Relaxed structures from a DFT study of HfN (Fm-3m); in shear on (001) along [110]

They can include metastable forms, forms that only their symmetry keeps from distorting, and reference structures, such as a clean host or a free molecule. Many lattices were held, and may come from another functional.

The crystal (HfN), relaxed in r2SCAN with its shear strain held at 1.4% and its other strains free:
{"group": "C2/m", "cell": {"a": 5.503, "b": 3.198, "c": 3.198, "beta": 124.73}, "sites": [["Hf", "2a", 0, 0, 0], ["N", "2d", 0, 0.5, 0.5]]}

The crystal (HfN), relaxed in r2SCAN with its shear strain held at 3.5% and its other strains free:
{"group": "C2/m", "cell": {"a": 5.449, "b": 3.198, "c": 3.198, "beta": 123.9}, "sites": [["Hf", "2a", 0, 0, 0], ["N", "2d", 0, 0.5, 0.5]]}

The crystal (HfN), relaxed in r2SCAN with its shear strain held at 7% and its other strains free:
{"group": "C2/m", "cell": {"a": 5.365, "b": 3.197, "c": 3.198, "beta": 122.48}, "sites": [["Hf", "2a", 0, 0, 0], ["N", "2d", 0, 0.5, 0.5]]}

The crystal (HfN), relaxed in r2SCAN with its shear strain held at 10.5% and its other strains free:
{"group": "C2/m", "cell": {"a": 5.285, "b": 3.198, "c": 3.194, "beta": 120.96}, "sites": [["Hf", "2a", 0, 0, 0], ["N", "2d", 0, 0.5, 0.5]]}

The crystal (HfN), relaxed in r2SCAN with its shear strain held at 14% and its other strains free:
{"group": "C2/m", "cell": {"a": 5.212, "b": 3.199, "c": 3.187, "beta": 119.34}, "sites": [["Hf", "2a", 0, 0, 0], ["N", "2d", 0, 0.5, 0.5]]}

The crystal (HfN), relaxed in r2SCAN with its shear strain held at 17.5% and its other strains free:
{"group": "C2/m", "cell": {"a": 5.147, "b": 3.202, "c": 3.175, "beta": 117.58}, "sites": [["Hf", "2a", 0, 0, 0], ["N", "2d", 0, 0.5, 0.5]]}

The crystal (HfN), relaxed in r2SCAN with its shear strain held at 21% and its other strains free:
{"group": "C2/m", "cell": {"a": 5.095, "b": 3.205, "c": 3.158, "beta": 115.69}, "sites": [["Hf", "2a", 0, 0, 0], ["N", "2d", 0, 0.5, 0.5]]}

The crystal (HfN), relaxed in r2SCAN with its shear strain held at 24.5% and its other strains free:
{"group": "C2/m", "cell": {"a": 5.062, "b": 3.203, "c": 3.143, "beta": 113.7}, "sites": [["Hf", "2a", 0, 0, 0], ["N", "2d", 0, 0.5, 0.5]]}

The crystal (HfN), relaxed in r2SCAN with its shear strain held at 31.5% and its other strains free:
{"group": "C2/m", "cell": {"a": 5.085, "b": 3.179, "c": 3.118, "beta": 109.45}, "sites": [["Hf", "2a", 0, 0, 0], ["N", "2d", 0, 0.5, 0.5]]}

The crystal (HfN), relaxed in r2SCAN with its shear strain held at 28% and its other strains free:
{"group": "C2/m", "cell": {"a": 5.057, "b": 3.195, "c": 3.128, "beta": 111.6}, "sites": [["Hf", "2a", 0, 0, 0], ["N", "2d", 0, 0.5, 0.5]]}

The crystal (HfN), relaxed in PBEsol with its shear strain held at 1.4% and its other strains free:
{"group": "C2/m", "cell": {"a": 5.479, "b": 3.184, "c": 3.184, "beta": 124.73}, "sites": [["Hf", "2a", 0, 0, 0], ["N", "2d", 0, 0.5, 0.5]]}

The crystal (HfN), relaxed in PBEsol with its shear strain held at 3.5% and its other strains free:
{"group": "C2/m", "cell": {"a": 5.426, "b": 3.185, "c": 3.184, "beta": 123.9}, "sites": [["Hf", "2a", 0, 0, 0], ["N", "2d", 0, 0.5, 0.5]]}

The crystal (HfN), relaxed in PBEsol with its shear strain held at 7% and its other strains free:
{"group": "C2/m", "cell": {"a": 5.341, "b": 3.185, "c": 3.184, "beta": 122.49}, "sites": [["Hf", "2a", 0, 0, 0], ["N", "2d", 0, 0.5, 0.5]]}

The crystal (HfN), relaxed in PBEsol with its shear strain held at 10.5% and its other strains free:
{"group": "C2/m", "cell": {"a": 5.261, "b": 3.186, "c": 3.18, "beta": 120.97}, "sites": [["Hf", "2a", 0, 0, 0], ["N", "2d", 0, 0.5, 0.5]]}

The crystal (HfN), relaxed in PBEsol with its shear strain held at 14% and its other strains free:
{"group": "C2/m", "cell": {"a": 5.186, "b": 3.189, "c": 3.173, "beta": 119.36}, "sites": [["Hf", "2a", 0, 0, 0], ["N", "2d", 0, 0.5, 0.5]]}

The crystal (HfN), relaxed in PBEsol with its shear strain held at 17.5% and its other strains free:
{"group": "C2/m", "cell": {"a": 5.118, "b": 3.193, "c": 3.161, "beta": 117.62}, "sites": [["Hf", "2a", 0, 0, 0], ["N", "2d", 0, 0.5, 0.5]]}

The crystal (HfN), relaxed in PBEsol with its shear strain held at 21% and its other strains free:
{"group": "C2/m", "cell": {"a": 5.06, "b": 3.199, "c": 3.144, "beta": 115.75}, "sites": [["Hf", "2a", 0, 0, 0], ["N", "2d", 0, 0.5, 0.5]]}

The crystal (HfN), relaxed in PBEsol with its shear strain held at 24.5% and its other strains free:
{"group": "C2/m", "cell": {"a": 5.019, "b": 3.201, "c": 3.128, "beta": 113.79}, "sites": [["Hf", "2a", 0, 0, 0], ["N", "2d", 0, 0.5, 0.5]]}

The crystal (HfN), relaxed in PBEsol with its shear strain held at 28% and its other strains free:
{"group": "C2/m", "cell": {"a": 4.998, "b": 3.199, "c": 3.111, "beta": 111.72}, "sites": [["Hf", "2a", 0, 0, 0], ["N", "2d", 0, 0.5, 0.5]]}

The crystal (HfN), relaxed in PBEsol with its shear strain held at 31.5% and its other strains free:
{"group": "C2/m", "cell": {"a": 5.002, "b": 3.193, "c": 3.098, "beta": 109.62}, "sites": [["Hf", "2a", 0, 0, 0], ["N", "2d", 0, 0.5, 0.5]]}

The crystal (HfN), relaxed in PBEsol with its shear strain held at 35% and its other strains free:
{"group": "C2/m", "cell": {"a": 5.064, "b": 3.167, "c": 3.094, "beta": 107.44}, "sites": [["Hf", "2a", 0, 0, 0], ["N", "2d", 0, 0.5, 0.5]]}

The crystal (HfN), relaxed in PBEsol with its shear strain held at 33.25% and its other strains free:
{"group": "C2/m", "cell": {"a": 5.022, "b": 3.184, "c": 3.094, "beta": 108.54}, "sites": [["Hf", "2a", 0, 0, 0], ["N", "2d", 0, 0.5, 0.5]]}

The crystal (HfN), relaxed in PBEsol with its shear strain held at 29.84% and its other strains free:
{"group": "C2/m", "cell": {"a": 4.999, "b": 3.197, "c": 3.104, "beta": 110.61}, "sites": [["Hf", "2a", 0, 0, 0], ["N", "2d", 0, 0.5, 0.5]]}

The crystal (HfN), relaxed in RPBE with its shear strain held at 1.4% and its other strains free:
{"group": "C2/m", "cell": {"a": 5.564, "b": 3.234, "c": 3.234, "beta": 124.73}, "sites": [["Hf", "2a", 0, 0, 0], ["N", "2d", 0, 0.5, 0.5]]}

The crystal (HfN), relaxed in RPBE with its shear strain held at 3.5% and its other strains free:
{"group": "C2/m", "cell": {"a": 5.511, "b": 3.233, "c": 3.234, "beta": 123.91}, "sites": [["Hf", "2a", 0, 0, 0], ["N", "2d", 0, 0.5, 0.5]]}

The crystal (HfN), relaxed in RPBE with its shear strain held at 7% and its other strains free:
{"group": "C2/m", "cell": {"a": 5.426, "b": 3.232, "c": 3.235, "beta": 122.49}, "sites": [["Hf", "2a", 0, 0, 0], ["N", "2d", 0, 0.5, 0.5]]}

The crystal (HfN), relaxed in RPBE with its shear strain held at 10.5% and its other strains free:
{"group": "C2/m", "cell": {"a": 5.347, "b": 3.232, "c": 3.232, "beta": 120.97}, "sites": [["Hf", "2a", 0, 0, 0], ["N", "2d", 0, 0.5, 0.5]]}

The crystal (HfN), relaxed in RPBE with its shear strain held at 14% and its other strains free:
{"group": "C2/m", "cell": {"a": 5.275, "b": 3.233, "c": 3.225, "beta": 119.34}, "sites": [["Hf", "2a", 0, 0, 0], ["N", "2d", 0, 0.5, 0.5]]}

The crystal (HfN), relaxed in RPBE with its shear strain held at 17.5% and its other strains free:
{"group": "C2/m", "cell": {"a": 5.213, "b": 3.234, "c": 3.213, "beta": 117.57}, "sites": [["Hf", "2a", 0, 0, 0], ["N", "2d", 0, 0.5, 0.5]]}

The crystal (HfN), relaxed in RPBE with its shear strain held at 21% and its other strains free:
{"group": "C2/m", "cell": {"a": 5.167, "b": 3.235, "c": 3.198, "beta": 115.66}, "sites": [["Hf", "2a", 0, 0, 0], ["N", "2d", 0, 0.5, 0.5]]}

The crystal (HfN), relaxed in RPBE with its shear strain held at 24.5% and its other strains free:
{"group": "C2/m", "cell": {"a": 5.143, "b": 3.23, "c": 3.182, "beta": 113.63}, "sites": [["Hf", "2a", 0, 0, 0], ["N", "2d", 0, 0.5, 0.5]]}

The crystal (HfN), relaxed in RPBE with its shear strain held at 31.5% and its other strains free:
{"group": "C2/m", "cell": {"a": 5.242, "b": 3.185, "c": 3.161, "beta": 109.16}, "sites": [["Hf", "2a", 0, 0, 0], ["N", "2d", 0, 0.5, 0.5]]}

The crystal (HfN), relaxed in RPBE with its shear strain held at 29.75% and its other strains free:
{"group": "C2/m", "cell": {"a": 5.178, "b": 3.207, "c": 3.163, "beta": 110.37}, "sites": [["Hf", "2a", 0, 0, 0], ["N", "2d", 0, 0.5, 0.5]]}

The crystal (HfN), relaxed in RPBE with its shear strain held at 28% and its other strains free:
{"group": "C2/m", "cell": {"a": 5.154, "b": 3.218, "c": 3.168, "beta": 111.48}, "sites": [["Hf", "2a", 0, 0, 0], ["N", "2d", 0, 0.5, 0.5]]}
